Relaxed structures: Fm-3m ScSb(100) on Fm-3m NaBr(100)

5 cells of ScSb(100) on 5 of NaBr(100), with [03-1] along [01-3]; the film is strained by +0.3% and +0.3% in the plane and +0.1% along its normal. The learned potential PET-MAD placed the film on the substrate, for up to three pairs of terminations. DFT then relaxed up to 6 Å on each side of the interface, with the rest of the substrate held and the rest of the film rigid, and the same atoms of each slab alone.

The interface (35 Br, 35 Na, 20 Sb and 20 Sc atoms), relaxed in r2SCAN+rVV10:
110
Lattice="4.165 8.3299 0 -8.3299 4.165 0 0 0 44.8" pbc="T T F"
Br -2.081 2.077 7.258
Br -6.246 6.242 7.258
Br -2.081 6.242 7.258
Br 2.084 6.242 7.258
Br -2.081 10.407 7.258
Na -4.162 4.162 7.387
Na 0.003 4.162 7.387
Na -4.162 8.327 7.387
Na 0.003 8.327 7.387
Na -4.162 12.492 7.387
Na -2.074 2.085 10.249
Na -6.239 6.25 10.249
Na -2.074 6.25 10.249
Na 2.091 6.25 10.249
Na -2.074 10.415 10.249
Br -4.165 4.162 10.286
Br 0 4.162 10.286
Br -4.165 8.327 10.286
Br 0 8.327 10.286
Br -4.165 12.492 10.286
Na 0 0 13.219
Br -2.083 2.083 13.219
Na -4.165 4.165 13.219
Na 0 4.165 13.219
Br -6.247 6.247 13.219
Br -2.083 6.247 13.219
Br 2.083 6.247 13.219
Na -4.165 8.33 13.219
Na 0 8.33 13.219
Br -2.083 10.412 13.219
Br 0 0 16.164
Na -2.083 2.083 16.164
Br -4.165 4.165 16.164
Br 0 4.165 16.164
Na -6.247 6.247 16.164
Na -2.083 6.247 16.164
Na 2.083 6.247 16.164
Br -4.165 8.33 16.164
Br 0 8.33 16.164
Na -2.083 10.412 16.164
Na 0 0 19.109
Br -2.083 2.083 19.109
Na -4.165 4.165 19.109
Na 0 4.165 19.109
Br -6.247 6.247 19.109
Br -2.083 6.247 19.109
Br 2.083 6.247 19.109
Na -4.165 8.33 19.109
Na 0 8.33 19.109
Br -2.083 10.412 19.109
Br -4.168 4.165 22.019
Na 2.079 6.247 22.004
Na -2.085 2.107 22.051
Br 0.032 4.193 22.071
Na -6.251 6.224 22.052
Na -2.109 6.248 22.051
Br 0.026 8.296 22.071
Br 4.128 8.301 22.071
Br -4.197 8.364 22.071
Na -2.061 10.411 22.053
Br -2.091 2.116 24.939
Br -6.25 6.214 24.941
Br -2.122 6.243 24.937
Br -2.054 10.414 24.943
Na -0.032 0.023 25.001
Na 0.019 4.14 25.005
Na -4.171 4.165 25.033
Na -0.03 8.304 25.005
Na -4.148 8.355 25.002
Br 2.072 6.25 25.586
Sb -1.677 0.851 28.538
Sb 1.623 3.332 28.538
Sb -4.192 4.175 28.515
Sc 2.057 6.257 28.539
Sb -0.868 6.69 28.538
Sb -3.349 9.989 28.538
Sc -1.282 3.755 28.805
Sc -7.102 4.594 28.806
Sc -3.773 7.085 28.807
Sc -0.446 9.595 28.805
Sc 1.638 3.363 31.516
Sc -4.191 4.175 31.514
Sc -0.838 6.675 31.516
Sc 2.473 9.151 31.517
Sc -3.38 10.005 31.516
Sb -1.279 3.758 31.633
Sb -7.104 4.592 31.634
Sb 2.056 6.257 31.55
Sb -3.775 7.087 31.634
Sb -0.444 9.592 31.633
Sb 1.639 3.341 34.459
Sc -1.276 3.757 34.548
Sb -4.192 4.174 34.459
Sc -7.107 4.59 34.548
Sc 2.056 6.256 34.548
Sb -0.86 6.673 34.459
Sc -3.775 7.089 34.548
Sb 2.472 9.172 34.459
Sc -0.443 9.588 34.548
Sb -3.359 10.005 34.459
Sc -1.692 0.847 37.284
Sc 1.639 3.346 37.284
Sc -4.191 4.179 37.284
Sc -0.859 6.678 37.284
Sc -3.358 10.01 37.284
Sb -1.274 3.76 37.578
Sb -7.105 4.593 37.578
Sb 2.058 6.259 37.578
Sb -3.773 7.092 37.578
Sb -0.441 9.591 37.578

The strained slab of Fm-3m ScSb(100) alone (20 Sb and 20 Sc atoms), relaxed in r2SCAN+rVV10:
40
Lattice="4.165 8.3299 0 -8.3299 4.165 0 0 0 22.4" pbc="T T F"
Sb -1.691 0.845 6.681
Sb 1.641 3.344 6.681
Sb -4.19 4.177 6.681
Sb -0.858 6.676 6.681
Sb -3.357 10.008 6.681
Sc -1.275 3.76 6.948
Sc -7.106 4.593 6.948
Sc 2.057 6.259 6.948
Sc -3.774 7.093 6.948
Sc -0.442 9.591 6.948
Sc 1.639 3.341 9.675
Sc -4.192 4.174 9.675
Sc -0.86 6.673 9.675
Sc 2.472 9.172 9.675
Sc -3.359 10.005 9.675
Sb -1.277 3.757 9.792
Sb -7.108 4.59 9.792
Sb 2.055 6.256 9.792
Sb -3.776 7.089 9.792
Sb -0.444 9.588 9.792
Sb 1.636 3.336 12.626
Sb -4.195 4.169 12.626
Sb -0.863 6.668 12.626
Sb 2.469 9.167 12.626
Sb -3.362 10 12.626
Sc -1.279 3.752 12.716
Sc -7.11 4.585 12.716
Sc 2.053 6.251 12.716
Sc -3.778 7.084 12.716
Sc -0.446 9.583 12.716
Sc 1.636 3.341 15.451
Sc -4.194 4.174 15.451
Sc -0.863 6.673 15.451
Sc 2.469 9.172 15.451
Sc -3.362 10.005 15.451
Sb -1.277 3.755 15.745
Sb -7.108 4.588 15.745
Sb 2.055 6.254 15.745
Sb -3.776 7.087 15.745
Sb -0.444 9.586 15.745
